Relaxed structures from a DFT study of an O vacancy near the interface of amorphous Al2O3 on amorphous InGaZn4O7

They can include metastable forms and reference structures, such as a clean host or a free molecule. Learned potentials proposed many of the starting structures, and made any amorphous part.

A reaction's end (Al52Ga11H2In11O154Zn44), relaxed in r2SCAN:
274
Lattice="11 0 0 0 11 0 0 0 25.5228" pbc="T T T"
Al 3.64 1.335 0.01
Zn 3.568 4.387 0.06
Zn 0.574 1.339 0.187
O 5.526 3.901 0.164
O 8.559 7.739 0.164
Al 10.669 4.584 0.361
Zn 2.223 6.943 0.393
Zn 5.082 8.609 0.365
Ga 6.637 0.477 0.517
Zn 10.506 7.89 0.452
O 6.999 9.707 0.573
In 7.549 5.8 0.662
O 3.205 8.824 0.792
Zn 8.619 2.269 1.407
O 5.988 7.183 1.421
O 2.977 5.58 1.46
O 4.043 1.8 1.663
O 10.418 1.535 1.802
O 6.898 1.324 2.125
O 7.78 3.947 2.051
O 0.886 7.55 2.134
In 7.737 8.431 2.116
O 10.827 4.482 2.153
In 5.737 3.167 2.251
Zn 4.464 6.483 2.397
O 8.634 6.563 2.541
Zn 1.378 5.64 2.647
Zn 2.388 8.84 2.63
Zn 10.704 10.869 2.733
O 9.551 9.328 2.938
Ga 3.058 0.919 2.981
O 1.673 10.627 3.003
Zn 0.313 2.772 3.135
O 4.88 4.833 3.309
O 2.155 2.442 3.562
In 8.931 4.803 3.633
Zn 10.504 7.677 3.56
O 6.956 9.584 3.64
O 3.796 7.866 3.652
Zn 6.294 0.618 3.872
O 4.376 10.994 3.856
O 5.562 2.513 4.361
Zn 5.293 8.911 4.448
O 1.968 5.367 4.534
In 3.513 3.683 4.636
Ga 8.654 10.023 4.58
O 10.24 3.372 4.731
O 10.305 0.153 4.752
Zn 5.737 5.713 4.836
O 0.928 8.34 4.909
O 9.925 6.311 5.011
Zn 1.071 10.306 5.035
Zn 2.621 7.249 5.119
O 7.702 0.449 5.345
O 7.575 4.987 5.287
O 6.354 7.357 5.549
Zn 4.249 0.438 5.759
In 0.324 4.885 5.779
O 8.915 8.65 5.784
Zn 9.495 1.577 5.902
Ga 8.126 6.863 5.91
H 2.885 2.523 6.07
O 4.639 4.665 6.089
O 2.402 0.009 6.205
In 6.477 3.215 6.188
O 5.144 9.729 6.196
In 10.723 8.014 6.655
O 3.273 7.692 6.872
Zn 6.691 10.787 6.906
O 5.435 1.423 7.024
Zn 1.722 1.635 6.965
H 1.39 3.853 7.032
O 8.262 2.446 7.158
Zn 5.35 8.136 7.253
O 10.874 1.564 7.53
O 0.531 6.207 7.456
Zn 2.749 9.523 7.496
O 8.729 6.913 7.734
O 0.759 9.361 7.747
Zn 4.67 5.098 7.969
O 6.255 4.021 8.199
Zn 2.309 6.799 8.26
O 6.784 9.628 8.45
Zn 9.743 2.872 8.536
O 5.59 6.739 8.545
Zn 4.276 1.19 8.563
Ga 1.896 3.839 8.613
Zn 0.08 10.919 8.624
O 2.584 2.147 8.842
Zn 7.027 2.347 8.79
Zn 7.291 5.639 8.836
O 3.857 10.311 8.923
Zn 10.221 5.747 8.975
O 3.092 5.109 9.115
In 8.382 8.534 9.179
O 8.781 4.49 9.33
O 0.35 3.997 9.529
O 9.536 10.199 9.689
O 5.707 1.408 9.932
O 2.432 7.692 9.914
O 8.598 2.064 10.069
Zn 5.72 10.242 10.078
O 1.192 0.018 10.255
O 10.437 7.17 10.269
O 7.535 7.101 10.427
Zn 5.527 7.297 10.395
In 2.862 9.624 10.694
Ga 8.577 0.402 10.839
In 2.162 1.722 10.988
Ga 8.429 3.703 11.095
Ga 1.083 7.283 11.066
Zn 3.464 5.141 11.219
O 6.606 3.922 11.341
O 4.786 8.864 11.255
Ga 5.413 2.494 11.379
Zn 10.806 10.021 11.385
O 7.191 10.391 11.362
O 3.705 3.209 11.476
Zn 0.402 4.421 11.47
O 3.501 0.333 11.815
Zn 8.97 6.97 11.752
O 9.587 4.966 11.852
O 4.94 6.155 11.945
O 1.197 8.844 12.034
O 1.704 5.791 12.067
O 9.798 0.441 12.201
O 0.746 2.67 12.197
O 9.4 8.667 12.652
Zn 6.469 5.319 12.769
O 8.454 2.65 12.871
Zn 4.739 7.861 12.982
Zn 7.743 9.595 13.027
O 5.635 1.652 13.121
Ga 10.185 2.002 13.147
Al 4.132 0.546 13.417
O 7.989 6.254 13.616
Zn 0.015 8.608 13.683
Zn 9.648 5.305 13.81
O 3.011 7.547 13.875
Al 2.005 6.086 14.025
Ga 7.116 2.439 14.107
Zn 4.316 3.276 14.065
O 6.338 8.339 14.108
Zn 1.582 2.69 14.155
O 2.728 4.439 14.225
O 0.216 6.691 14.224
O 3.204 1.672 14.298
O 6.188 4.089 14.332
O 4.23 9.998 14.334
O 10.513 3.751 14.39
O 0.191 1.276 14.452
O 7.206 10.656 14.604
O 1.241 9.641 14.831
Al 2.861 8.934 14.94
Al 7.565 7.331 14.978
Al 5.788 9.774 15.257
Al 0.367 0.005 15.563
O 7.801 1.905 15.758
O 9.047 7.825 15.848
Al 8.131 0.196 15.972
O 4.342 5.705 16.006
O 1.815 6.018 15.981
Al 0.178 6.725 16.05
O 9.712 10.425 15.954
Al 10.752 3.777 16.109
Al 2.958 4.447 16.14
Al 5.893 4.788 16.055
O 4.588 3.258 16.152
O 6.814 6.385 16.236
O 1.489 3.261 16.256
O 5.322 0.168 16.555
O 10.103 5.425 16.589
O 3.187 8.427 16.588
O 6.377 8.912 16.7
O 7.393 4.164 16.98
Al 9.729 8.972 16.971
O 0.905 0.529 17.075
Al 4.831 1.792 17.1
O 0.334 8.204 17.069
O 9.848 2.866 17.246
Al 3.507 6.501 17.406
Al 1.611 2 17.53
Al 7.955 2.539 17.525
Al 8.541 5.382 17.537
O 7.737 0.034 17.721
Al 6.417 7.468 17.797
Al 1.926 8.665 17.831
O 3.281 1.542 17.939
O 3.06 4.735 17.928
Al 6.08 10.259 17.979
O 6.16 2.34 18.2
O 5.019 6.561 18.436
O 7.777 6.61 18.573
O 2.417 7.205 18.627
O 9.475 9.437 18.67
O 1.089 2.942 18.927
O 2.224 10.042 18.85
O 8.776 1.912 19.104
Al 10.192 3.08 19.105
O 9.169 4.583 19.091
O 5.975 8.829 19.076
Al 8.937 0.149 19.238
O 5.09 0.144 19.33
Al 3.329 0.356 19.259
Al 2.503 4.186 19.481
Al 5.736 3.093 19.72
O 3.934 3.1 20.102
O 6.45 4.688 20.054
O 1.131 5.296 20.073
Al 5.187 5.927 20.076
Al 10.001 8.506 20.063
Al 8.181 5.626 20.152
O 0.727 8.415 20.153
O 10.675 0.258 20.267
Al 2.02 6.964 20.336
Al 1.181 10.148 20.428
O 9.343 6.991 20.466
O 3.566 5.575 20.637
Al 5.031 8.64 20.565
O 7.755 10.801 20.553
O 2.444 0.429 20.802
Al 6.107 0.342 20.871
O 10.525 3.034 20.947
O 3.304 8.331 20.983
O 5.899 2.067 21.152
O 5.853 7.155 21.183
Al 0.566 4.365 21.428
O 9.523 9.185 21.647
Al 10.739 1.433 21.675
O 5.286 9.98 21.657
Al 4.247 2.626 21.847
O 8.372 5.545 22.024
O 2.183 3.76 22.052
O 1.829 6.637 22.147
Al 9.033 7.294 22.19
Al 8.407 10.478 22.225
O 0.946 10.07 22.375
O 9.229 1.125 22.524
Al 3.282 5.332 22.512
Al 2.343 0.317 22.595
O 3.952 1.148 22.787
O 4.708 4.078 22.814
Al 2.972 8.062 22.758
O 6.834 0.312 22.976
O 1.058 1.618 22.952
O 10.787 4.81 22.972
O 7.633 7.939 22.997
Al 5.975 7.213 23.075
O 4.211 6.821 23.16
Al 8.953 4.577 23.341
O 10.436 7.49 23.283
O 7.548 3.375 23.391
Al 10.614 9.306 23.387
Al 5.07 10.545 23.383
Al 7.887 1.654 23.543
O 3.255 9.835 23.494
Al 0.818 6.354 23.668
Al 1.641 3.272 23.784
O 8.964 9.944 23.9
Al 6.038 4.216 23.991
O 2.279 5.09 24.1
O 5.751 8.853 24.086
O 6.539 5.877 24.197
O 1.942 7.852 24.242
Al 7.702 8.877 24.553
O 3.018 2.738 24.771
Al 2.122 9.554 25.023
O 5.06 0.387 25.062
O 0.397 3.171 25.122
O 9.068 4.728 25.124
O 0.296 9.523 25.109
O 7.995 1.462 25.267
O 0.334 6.147 25.437
O 2.185 0.312 25.503

A reaction's end (Al52Ga11H2In11O154Zn44), relaxed in r2SCAN:
274
Lattice="11 0 0 0 11 0 0 0 25.5228" pbc="T T T"
Al 3.655 1.345 0.044
Zn 3.59 4.393 0.048
O 5.558 3.877 0.148
Zn 0.584 1.299 0.197
O 8.587 7.72 0.168
Al 10.709 4.557 0.354
Zn 2.233 6.952 0.415
Zn 5.107 8.625 0.369
Ga 6.691 0.475 0.502
Zn 10.538 7.895 0.455
O 7.033 9.705 0.568
In 7.601 5.791 0.667
O 3.234 8.823 0.806
Zn 8.684 2.277 1.432
O 6.043 7.182 1.41
O 3.01 5.573 1.459
O 3.995 1.865 1.708
O 10.465 1.512 1.821
O 6.931 1.318 2.122
O 7.856 3.973 2.078
O 10.889 4.439 2.14
O 0.899 7.566 2.091
In 7.765 8.427 2.113
In 5.827 3.173 2.195
Zn 4.47 6.55 2.352
Zn 1.362 5.669 2.639
O 8.742 6.6 2.608
Zn 2.353 8.876 2.655
Zn 10.757 10.852 2.809
O 9.55 9.347 2.906
Ga 3.058 0.919 3.023
O 1.694 10.669 2.971
Zn 0.348 2.736 3.153
O 5.021 4.904 3.223
Zn 10.477 7.633 3.527
O 3.797 7.884 3.639
O 6.934 9.548 3.639
In 9.045 4.828 3.7
O 2.189 2.401 3.811
Zn 6.302 0.607 3.858
O 4.397 10.997 3.867
O 5.576 2.541 4.302
In 3.616 3.795 4.393
O 2.07 5.347 4.439
Zn 5.251 8.951 4.466
Ga 8.634 9.974 4.559
O 10.183 3.229 4.69
O 10.245 0.104 4.788
Zn 5.759 5.731 4.811
O 0.941 8.381 4.822
O 10.297 6.101 4.991
Zn 2.594 7.303 5.089
O 7.617 5.125 5.307
O 7.664 0.386 5.359
Zn 0.915 10.287 5.377
O 6.18 7.382 5.634
O 8.946 8.438 5.567
Zn 4.19 0.47 5.748
In 0.542 4.567 5.842
Zn 9.414 1.575 5.866
O 4.688 4.537 6.046
Ga 7.937 6.91 6.003
In 6.454 3.211 6.173
O 5.064 9.78 6.217
O 2.324 0.351 6.251
H 3.206 5.386 6.479
In 10.739 7.772 6.519
H 2.545 5.638 6.726
O 3.148 7.878 6.879
Zn 6.619 10.812 6.919
O 5.358 1.47 7.005
Zn 1.458 1.887 6.974
O 8.17 2.446 7.133
Zn 5.197 8.189 7.304
O 0.613 9.476 7.384
Zn 2.659 9.689 7.49
O 10.672 1.498 7.569
O 0.557 6.133 7.555
O 8.674 6.952 7.744
Zn 4.659 5.028 8.039
O 6.256 4.042 8.213
Zn 2.315 6.87 8.297
Zn 4.2 1.22 8.548
Zn 9.669 2.877 8.536
Ga 1.811 3.886 8.456
O 5.505 6.742 8.542
O 6.744 9.638 8.451
Zn 0 10.86 8.593
O 2.538 2.193 8.813
Zn 6.973 2.339 8.789
Zn 7.264 5.656 8.87
O 3.806 10.338 8.927
Zn 10.225 5.725 9.009
O 3.035 5.107 9.101
In 8.339 8.541 9.202
O 8.759 4.495 9.334
O 0.336 3.955 9.514
O 9.505 10.177 9.712
O 5.647 1.41 9.921
O 2.367 7.749 9.936
O 8.533 2.064 10.068
Zn 5.686 10.266 10.079
O 1.156 10.997 10.196
O 10.396 7.181 10.283
O 7.485 7.092 10.43
Zn 5.473 7.3 10.394
In 2.834 9.65 10.723
Ga 8.552 0.408 10.846
In 2.106 1.746 10.917
Ga 8.398 3.701 11.101
Ga 1.038 7.299 11.095
Zn 3.422 5.125 11.197
O 6.574 3.924 11.338
O 4.761 8.882 11.255
Ga 5.375 2.498 11.377
Zn 0.388 4.415 11.444
Zn 10.788 10.037 11.394
O 7.164 10.395 11.358
O 3.671 3.205 11.472
O 3.424 0.364 11.829
O 9.57 4.96 11.845
Zn 8.934 6.97 11.76
O 4.896 6.154 11.936
O 1.673 5.796 12.061
O 1.163 8.862 12.06
O 9.786 0.462 12.192
O 0.732 2.671 12.192
O 9.365 8.673 12.658
Zn 6.431 5.322 12.765
O 8.43 2.649 12.867
Zn 4.716 7.86 12.982
Zn 7.707 9.595 13.025
O 5.607 1.65 13.114
Ga 10.169 2.02 13.154
Al 4.095 0.554 13.42
O 7.967 6.255 13.604
Zn 10.973 8.618 13.702
Zn 9.632 5.307 13.803
O 2.987 7.549 13.867
Al 1.985 6.084 14.017
Ga 7.095 2.434 14.104
Zn 1.582 2.681 14.138
Zn 4.306 3.276 14.075
O 6.317 8.34 14.104
O 2.717 4.439 14.215
O 0.193 6.693 14.216
O 3.2 1.672 14.343
O 6.176 4.089 14.329
O 4.208 9.999 14.328
O 0.183 1.275 14.445
O 10.489 3.745 14.382
O 7.188 10.658 14.602
O 1.222 9.639 14.839
Al 2.841 8.931 14.939
Al 7.551 7.333 14.972
Al 5.767 9.777 15.256
Al 0.356 0.012 15.565
O 7.791 1.903 15.753
O 9.037 7.83 15.838
Al 8.119 0.193 15.969
O 4.332 5.71 15.999
O 1.796 6.011 15.964
Al 0.166 6.723 16.043
O 9.702 10.425 15.95
Al 10.745 3.773 16.101
Al 2.942 4.457 16.134
Al 5.885 4.788 16.056
O 1.482 3.262 16.248
O 4.591 3.266 16.159
O 6.805 6.385 16.23
O 5.316 0.166 16.554
O 10.094 5.421 16.579
O 3.177 8.421 16.584
O 6.367 8.91 16.695
O 7.389 4.163 16.979
Al 9.723 8.97 16.969
O 0.894 0.535 17.076
Al 4.83 1.794 17.098
O 0.324 8.195 17.07
O 9.843 2.866 17.241
Al 3.518 6.502 17.411
Al 1.612 2.002 17.524
Al 7.955 2.536 17.522
Al 8.545 5.372 17.54
O 7.734 0.029 17.72
Al 6.424 7.465 17.794
Al 1.919 8.657 17.833
O 3.281 1.541 17.935
O 3.056 4.739 17.921
Al 6.079 10.254 17.976
O 6.163 2.335 18.198
O 5.03 6.554 18.434
O 7.786 6.607 18.567
O 2.426 7.203 18.629
O 9.478 9.437 18.669
O 2.225 10.04 18.842
O 1.093 2.944 18.921
O 8.781 1.909 19.102
Al 10.198 3.076 19.104
O 9.177 4.58 19.091
O 5.985 8.824 19.075
Al 8.944 0.147 19.24
O 5.092 0.137 19.326
Al 3.332 0.351 19.251
Al 2.513 4.184 19.478
Al 5.747 3.093 19.718
O 3.946 3.101 20.095
O 6.464 4.687 20.054
O 1.145 5.292 20.079
Al 5.203 5.927 20.079
O 0.738 8.41 20.147
Al 10.011 8.508 20.061
Al 8.194 5.626 20.153
O 10.688 0.252 20.265
Al 2.036 6.96 20.341
Al 1.195 10.142 20.429
O 9.35 6.994 20.462
O 3.581 5.575 20.635
Al 5.051 8.641 20.573
O 7.766 10.802 20.561
O 2.461 0.422 20.799
Al 6.114 0.341 20.859
O 10.539 3.026 20.947
O 3.323 8.332 20.986
O 5.91 2.063 21.147
O 5.873 7.154 21.185
Al 0.587 4.351 21.43
O 9.538 9.184 21.648
Al 10.76 1.425 21.673
O 5.315 9.982 21.664
Al 4.256 2.624 21.844
O 2.209 3.746 22.048
O 8.397 5.541 22.024
O 1.851 6.636 22.15
Al 9.055 7.29 22.19
Al 8.421 10.475 22.233
O 0.971 10.058 22.367
O 9.254 1.116 22.528
Al 3.303 5.327 22.511
Al 2.368 0.307 22.595
O 3.977 1.14 22.781
O 4.732 4.077 22.806
Al 2.994 8.058 22.763
O 1.084 1.607 22.942
O 6.858 0.314 23.007
O 10.81 4.802 22.971
O 7.654 7.929 23.001
Al 5.996 7.208 23.08
O 4.234 6.815 23.16
Al 8.981 4.571 23.339
O 10.461 7.485 23.28
O 7.577 3.369 23.384
Al 10.64 9.301 23.386
Al 5.093 10.556 23.392
O 3.281 9.83 23.497
Al 7.922 1.653 23.554
Al 0.843 6.347 23.672
Al 1.669 3.252 23.784
O 8.987 9.934 23.904
Al 6.068 4.211 23.978
O 2.299 5.078 24.094
O 5.775 8.854 24.09
O 6.564 5.87 24.202
O 1.968 7.845 24.251
Al 7.727 8.865 24.555
O 3.057 2.735 24.763
Al 2.153 9.551 25.03
O 5.082 0.402 25.093
O 0.423 3.138 25.115
O 9.1 4.71 25.124
O 0.326 9.528 25.099
O 8.047 1.479 25.281
O 0.355 6.13 25.434
O 2.216 0.311 25.493

A reaction's end (Al52Ga11H2In11O154Zn44), relaxed in r2SCAN:
274
Lattice="11 0 0 0 11 0 0 0 25.5228" pbc="T T T"
Al 3.639 1.335 0.009
Zn 3.567 4.387 0.06
Zn 0.573 1.338 0.188
O 5.525 3.902 0.164
O 8.557 7.739 0.164
Al 10.668 4.583 0.361
Zn 2.222 6.943 0.394
Zn 5.081 8.608 0.365
Ga 6.636 0.476 0.517
Zn 10.505 7.89 0.452
O 6.998 9.706 0.573
In 7.547 5.799 0.662
O 3.204 8.823 0.792
Zn 8.618 2.268 1.407
O 5.986 7.182 1.421
O 2.976 5.58 1.461
O 4.043 1.799 1.662
O 10.417 1.534 1.802
O 6.898 1.323 2.125
O 7.78 3.945 2.052
O 0.885 7.549 2.135
In 7.735 8.431 2.116
O 10.825 4.482 2.153
In 5.736 3.166 2.251
Zn 4.463 6.483 2.397
O 8.63 6.562 2.542
Zn 1.377 5.64 2.647
Zn 2.388 8.84 2.63
Zn 10.704 10.868 2.733
O 9.55 9.327 2.938
Ga 3.057 0.918 2.98
O 1.672 10.626 3.003
Zn 0.312 2.771 3.135
O 4.88 4.833 3.309
O 2.155 2.442 3.561
In 8.931 4.803 3.633
Zn 10.504 7.677 3.562
O 6.955 9.583 3.641
O 3.796 7.865 3.653
Zn 6.294 0.616 3.872
O 4.375 10.993 3.856
O 5.561 2.511 4.361
Zn 5.292 8.91 4.449
O 1.967 5.366 4.534
In 3.512 3.683 4.635
Ga 8.653 10.022 4.581
O 10.24 3.37 4.732
O 10.305 0.152 4.753
Zn 5.737 5.712 4.836
O 0.928 8.34 4.91
O 9.925 6.31 5.011
Zn 1.072 10.306 5.035
Zn 2.621 7.249 5.119
O 7.702 0.448 5.346
O 7.575 4.987 5.288
O 6.354 7.357 5.55
Zn 4.249 0.439 5.758
In 0.324 4.884 5.778
O 8.915 8.649 5.784
Zn 9.495 1.576 5.901
Ga 8.126 6.863 5.91
H 2.883 2.524 6.068
O 4.638 4.664 6.089
O 2.403 0.01 6.206
In 6.477 3.214 6.188
O 5.142 9.728 6.197
In 10.723 8.014 6.655
O 3.273 7.691 6.872
Zn 6.69 10.786 6.906
O 5.434 1.422 7.024
Zn 1.722 1.636 6.963
H 1.389 3.853 7.033
O 8.262 2.445 7.159
Zn 5.351 8.135 7.253
O 10.874 1.563 7.53
O 0.53 6.207 7.456
Zn 2.751 9.523 7.495
O 8.729 6.912 7.734
O 0.761 9.36 7.747
Zn 4.67 5.098 7.968
O 6.255 4.021 8.199
Zn 2.309 6.8 8.26
O 6.784 9.627 8.45
Zn 9.743 2.872 8.536
O 5.59 6.739 8.545
Zn 4.276 1.19 8.563
Ga 1.895 3.839 8.613
Zn 0.081 10.919 8.624
O 2.585 2.147 8.842
Zn 7.027 2.347 8.79
Zn 7.291 5.638 8.835
O 3.858 10.311 8.923
Zn 10.221 5.747 8.975
O 3.092 5.109 9.116
In 8.382 8.534 9.179
O 8.781 4.49 9.33
O 0.35 3.997 9.53
O 9.536 10.199 9.688
O 5.707 1.407 9.932
O 2.433 7.691 9.915
O 8.598 2.064 10.069
Zn 5.719 10.241 10.077
O 1.192 0.017 10.256
O 10.437 7.17 10.268
O 7.535 7.1 10.427
Zn 5.527 7.296 10.395
In 2.862 9.623 10.694
Ga 8.577 0.402 10.838
In 2.163 1.722 10.988
Ga 8.429 3.703 11.095
Ga 1.083 7.283 11.066
Zn 3.464 5.141 11.219
O 6.607 3.922 11.341
O 4.786 8.863 11.255
Ga 5.414 2.494 11.379
Zn 10.806 10.02 11.384
O 7.192 10.39 11.361
O 3.706 3.209 11.476
Zn 0.401 4.421 11.471
O 3.502 0.333 11.815
Zn 8.97 6.969 11.752
O 9.586 4.966 11.853
O 4.94 6.155 11.945
O 1.197 8.843 12.034
O 1.704 5.791 12.067
O 9.797 0.44 12.201
O 0.746 2.669 12.196
O 9.4 8.667 12.651
Zn 6.469 5.318 12.769
O 8.455 2.65 12.871
Zn 4.739 7.86 12.982
Zn 7.744 9.596 13.027
O 5.635 1.652 13.121
Ga 10.185 2.001 13.146
Al 4.133 0.546 13.417
O 7.989 6.254 13.616
Zn 0.015 8.607 13.683
Zn 9.648 5.307 13.812
O 3.011 7.547 13.875
Al 2.005 6.086 14.025
Ga 7.116 2.439 14.107
Zn 4.316 3.275 14.065
O 6.338 8.34 14.108
Zn 1.581 2.691 14.155
O 2.728 4.439 14.225
O 0.216 6.691 14.225
O 3.203 1.672 14.296
O 6.187 4.088 14.332
O 4.23 9.998 14.334
O 10.516 3.752 14.389
O 0.189 1.276 14.452
O 7.206 10.656 14.604
O 1.241 9.641 14.829
Al 2.86 8.934 14.94
Al 7.564 7.331 14.978
Al 5.788 9.774 15.257
Al 0.367 0.005 15.563
O 7.8 1.905 15.759
O 9.045 7.826 15.847
Al 8.131 0.196 15.972
O 4.342 5.704 16.007
O 1.816 6.017 15.982
O 9.712 10.425 15.954
Al 10.752 3.777 16.109
Al 2.958 4.446 16.141
Al 5.893 4.787 16.055
Al 0.18 6.724 16.051
O 4.588 3.257 16.152
O 6.814 6.385 16.236
O 1.489 3.26 16.256
O 5.322 0.168 16.555
O 10.102 5.425 16.589
O 3.186 8.427 16.588
O 6.374 8.912 16.7
O 7.392 4.164 16.98
Al 9.729 8.971 16.971
O 0.906 0.528 17.074
Al 4.83 1.792 17.101
O 0.333 8.204 17.068
O 9.848 2.866 17.245
Al 3.506 6.5 17.406
Al 1.611 1.999 17.53
Al 7.955 2.539 17.526
Al 8.541 5.382 17.537
O 7.736 0.033 17.721
Al 6.415 7.467 17.798
Al 1.925 8.665 17.831
O 3.281 1.541 17.94
O 3.06 4.734 17.928
Al 6.079 10.259 17.98
O 6.159 2.34 18.201
O 5.018 6.561 18.436
O 7.776 6.609 18.573
O 2.416 7.204 18.627
O 9.475 9.437 18.67
O 1.088 2.942 18.927
O 2.224 10.041 18.851
O 8.776 1.912 19.104
Al 10.191 3.08 19.105
O 9.168 4.583 19.09
O 5.973 8.828 19.076
Al 8.937 0.148 19.239
O 5.089 0.144 19.331
Al 3.329 0.356 19.26
Al 2.502 4.185 19.482
Al 5.735 3.093 19.72
O 3.933 3.1 20.103
O 6.449 4.687 20.054
O 1.129 5.296 20.073
Al 5.186 5.927 20.077
Al 10 8.506 20.063
Al 8.181 5.625 20.152
O 0.727 8.414 20.152
O 10.674 0.257 20.267
Al 2.019 6.963 20.337
Al 1.18 10.148 20.428
O 9.342 6.991 20.466
O 3.564 5.574 20.637
Al 5.03 8.639 20.565
O 7.754 10.8 20.553
O 2.443 0.428 20.803
Al 6.106 0.342 20.872
O 10.525 3.034 20.948
O 3.303 8.331 20.983
O 5.898 2.067 21.152
O 5.852 7.155 21.183
Al 0.565 4.364 21.429
O 9.523 9.185 21.647
Al 10.738 1.433 21.675
O 5.285 9.98 21.657
Al 4.246 2.626 21.848
O 8.372 5.544 22.024
O 2.182 3.759 22.053
O 1.827 6.637 22.147
Al 9.032 7.294 22.19
Al 8.406 10.478 22.226
O 0.945 10.069 22.375
O 9.228 1.125 22.524
Al 3.281 5.331 22.512
Al 2.342 0.317 22.596
O 3.95 1.148 22.788
O 4.707 4.077 22.814
Al 2.971 8.061 22.758
O 6.833 0.311 22.976
O 1.057 1.617 22.953
O 10.786 4.81 22.973
O 7.632 7.938 22.997
Al 5.974 7.213 23.074
O 4.21 6.82 23.16
Al 8.951 4.576 23.342
O 10.435 7.49 23.283
O 7.547 3.374 23.391
Al 10.613 9.305 23.388
Al 5.069 10.544 23.383
Al 7.885 1.653 23.544
O 3.254 9.834 23.494
Al 0.817 6.353 23.669
Al 1.639 3.272 23.785
O 8.963 9.944 23.9
Al 6.037 4.216 23.991
O 2.277 5.09 24.101
O 5.75 8.853 24.086
O 6.539 5.877 24.197
O 1.941 7.852 24.243
Al 7.701 8.877 24.553
O 3.016 2.738 24.772
Al 2.121 9.554 25.023
O 5.059 0.387 25.062
O 0.395 3.17 25.124
O 9.067 4.728 25.124
O 0.295 9.523 25.11
O 7.994 1.461 25.267
O 0.333 6.146 25.438
O 2.184 0.312 25.503
